Relaxed point defects in HgCd3S4 (P-43m)

Each is one defect in a periodic cell, named by the atoms that it adds and removes. Nearby atoms may have rearranged, and its site needn't be the most stable one. Unless it was free, the lattice is the bulk crystal's, which may come from another functional.

One interstitial F atom (Cd36FHg12S48, charge -1), relaxed in r2SCAN+rVV10:
97
Lattice="5.8607 11.7214 5.8607 5.8607 5.8607 -11.7214 -5.8607 11.7214 -5.8607" pbc="T T T"
S 1.322 19.068 -16.1
Cd 0.044 14.68 -14.651
S 1.548 16.159 -13.269
S 4.389 24.942 -13.17
S 4.373 19.069 -13.046
Cd 2.944 14.682 -11.774
Hg 0.051 17.569 -11.782
Cd 2.941 8.802 -11.718
Hg 0.014 11.741 -11.719
Cd -2.916 14.667 -11.712
Hg 5.877 17.576 -11.698
Cd 2.907 20.546 -11.67
S 1.505 13.224 -10.278
S 7.316 13.213 -10.253
S -1.448 16.136 -10.272
S 7.323 24.893 -10.256
S 4.365 10.281 -10.247
S 4.382 16.096 -10.24
S 1.454 19.056 -10.232
S 4.387 22.003 -10.223
Cd 2.939 5.87 -8.781
Cd 0.005 8.796 -8.774
Cd 5.807 8.822 -8.766
Cd 2.9 11.733 -8.783
Cd 8.771 11.77 -8.768
Cd 0.021 14.672 -8.822
Cd 5.858 14.659 -8.791
Cd 2.936 17.59 -8.806
Cd 5.869 20.527 -8.802
Cd 2.939 23.476 -8.773
S -1.449 13.195 -7.436
S 4.396 19.064 -7.352
S 4.364 7.343 -7.305
S 1.466 10.251 -7.325
S 7.331 10.257 -7.33
S 4.388 13.199 -7.349
S 1.486 16.122 -7.341
S 7.338 16.111 -7.335
S 1.484 21.981 -7.332
S 7.342 21.974 -7.338
S 4.407 24.948 -7.335
Hg -0.005 5.872 -5.854
Hg 5.843 11.728 -5.86
Cd 2.952 14.669 -5.87
Hg 0.022 17.626 -5.881
Hg 5.872 17.605 -5.86
Hg 11.69 17.572 -5.877
Cd 2.951 20.524 -5.871
Cd 2.901 8.799 -5.842
Hg -0.032 11.764 -5.82
Cd 8.779 14.656 -5.844
Cd -2.822 14.549 -5.737
S 1.494 7.301 -4.365
S -1.458 10.146 -4.401
S 4.387 10.241 -4.384
S 1.572 13.194 -4.396
S 7.321 13.196 -4.376
S 4.404 16.125 -4.39
S 10.233 16.095 -4.371
S -1.474 16.266 -4.386
S 1.506 19.082 -4.385
S 7.348 19.066 -4.38
S 4.408 21.964 -4.398
F -1.511 13.235 -4.348
Cd -2.826 11.847 -3.039
Cd -0.13 14.551 -3.034
Cd 0.029 2.951 -2.907
Cd 2.938 5.817 -2.902
Cd -2.92 5.866 -2.937
Cd 0.013 8.765 -2.922
Cd 5.863 8.806 -2.927
Cd 2.948 11.722 -2.917
Cd 5.856 14.663 -2.923
Cd 2.895 17.544 -2.927
Cd 0.006 20.507 -2.928
Cd 2.935 23.438 -2.948
S -1.456 7.307 -1.463
S 4.379 7.356 -1.495
S 1.48 10.244 -1.471
S 4.392 13.208 -1.46
S 1.421 16.041 -1.538
S 7.339 16.11 -1.47
S 4.376 19.028 -1.503
S 1.478 21.968 -1.478
S 1.545 4.318 -1.425
Hg 0.047 5.812 -0.023
Cd 2.931 8.786 0.002
Hg 5.863 11.734 0.009
Cd 2.907 14.677 -0.02
Hg 0.025 17.543 -0.045
Cd 2.927 20.483 -0.013
S 4.392 10.24 1.475
S 1.496 13.207 1.486
S 7.339 13.208 1.47
S 4.39 16.095 1.475
Cd 2.937 11.72 2.926
S 4.374 13.21 4.366

One interstitial F atom (Cd36FHg12S48, charge +1), relaxed in r2SCAN+rVV10:
97
Lattice="5.8607 11.7214 5.8607 5.8607 5.8607 -11.7214 -5.8607 11.7214 -5.8607" pbc="T T T"
S 1.34 19.023 -16.237
Cd 2.478 17.145 -15.094
F 3.532 18.964 -13.982
S 4.389 13.174 -13.19
S 1.408 16.067 -13.153
S 4.366 24.93 -13.214
S 4.716 19.378 -12.849
Cd 2.937 8.802 -11.699
Hg 5.868 11.702 -11.712
Cd 2.908 14.594 -11.74
Hg -0.059 17.638 -11.721
Hg 5.98 17.265 -11.596
Cd 2.896 20.722 -11.489
S 1.488 19.053 -10.255
S 7.247 19.095 -10.332
S 4.407 10.231 -10.228
S 1.467 13.171 -10.238
S 7.337 13.188 -10.242
S -1.466 16.12 -10.235
S 4.321 16.051 -10.212
S 4.45 22.113 -10.138
Cd 8.715 17.61 -8.865
Cd 0.034 8.812 -8.806
Cd 5.875 8.751 -8.782
Cd 2.933 11.702 -8.798
Cd 5.855 14.613 -8.767
Cd 0.006 14.651 -8.803
Cd 2.913 17.596 -8.76
Cd -0.01 20.487 -8.785
Cd 5.86 20.53 -8.756
Cd 8.785 23.438 -8.795
Cd 5.788 26.32 -8.762
Cd 2.872 23.509 -8.729
S 4.349 7.338 -7.354
S -1.493 13.197 -7.367
S 7.321 16.119 -7.368
S 10.163 19.085 -7.413
S 7.362 10.202 -7.334
S 1.479 10.254 -7.321
S 4.378 13.165 -7.328
S 1.475 16.086 -7.33
S 4.38 19.064 -7.337
S 1.449 21.958 -7.338
S 7.349 21.971 -7.322
S 4.353 24.918 -7.267
Hg 11.556 17.528 -6.021
Hg 5.858 11.69 -5.874
Hg 0.005 11.778 -5.912
Cd 2.935 14.634 -5.864
Cd 8.758 14.655 -5.878
Hg -0.011 17.545 -5.852
Hg 5.864 17.588 -5.869
Cd 2.914 20.515 -5.868
Cd 2.909 2.957 -5.816
Cd 2.914 8.788 -5.849
Cd -2.927 14.608 -5.846
Hg 5.851 23.416 -5.848
S 1.477 7.312 -4.387
S -1.435 10.216 -4.441
S 4.389 10.224 -4.384
S 1.47 13.191 -4.369
S 7.312 13.193 -4.406
S -1.479 16.058 -4.357
S 4.386 16.102 -4.408
S 10.233 16.08 -4.393
S 1.453 19.054 -4.404
S 7.34 19.051 -4.395
S 4.373 21.946 -4.383
Cd 0.209 14.839 -2.958
Cd 2.987 17.642 -2.984
Cd -0.02 20.518 -2.96
Cd 0.016 2.94 -2.919
Cd 2.917 5.846 -2.918
Cd -0.022 8.739 -2.947
Cd 2.962 11.732 -2.943
Cd 5.852 14.655 -2.943
Cd -2.931 17.57 -2.93
Cd 8.776 17.56 -2.946
Cd 2.913 23.422 -2.941
S 1.488 4.368 -1.451
S 4.393 7.302 -1.472
S 1.508 10.193 -1.533
S 4.384 13.202 -1.477
S 7.334 16.088 -1.482
S 4.442 19.057 -1.5
S 1.464 21.942 -1.484
S 1.575 16.237 -1.416
Cd 2.958 20.469 -0.062
Cd 2.953 8.753 -0.002
Hg 5.856 11.722 0.002
Cd 2.964 14.666 0.002
Hg 5.868 17.56 -0.006
Hg 0.011 17.684 0.001
S 4.353 10.26 1.463
S 7.321 13.189 1.485
S 4.396 16.11 1.49
S 1.503 19.11 1.504
